Relaxed structures from a DFT study of the gas-phase protolysis NbBr5 + HCOOH → Nb(HCOO)Br4 + HBr

They can include metastable forms and fragments. Learned potentials proposed many of the starting structures.

A free molecule (4 Br, 1 C, 1 H, 1 Nb and 2 O atoms, singlet), relaxed in ωB97X-D3(BJ):
9
pbc="F F F"
Nb 0.714 -0.416 -0.251
Br 0.382 0.861 -2.318
Br 2.895 0.474 0.152
Br 0.536 -1.461 1.959
Br 0.955 -2.504 -1.393
O -1.441 -0.326 -0.126
C -1.412 0.788 0.479
H -2.346 1.29 0.783
O -0.283 1.295 0.716

The reactants' complex (5 Br, 1 C, 2 H, 1 Nb and 2 O atoms, singlet), relaxed in ωB97X-D3(BJ):
11
pbc="F F F"
Nb 1.203 0.495 0.427
Br 0.873 2.901 0.483
Br 1.104 -2.042 0.176
Br -0.345 0.2 2.334
Br 3.243 0.438 1.648
Br 2.123 0.564 -1.832
O -0.74 0.492 -0.722
C -1.759 -0.18 -0.833
H -2.632 0.216 -1.378
O -1.952 -1.373 -0.358
H -1.116 -1.712 0.054
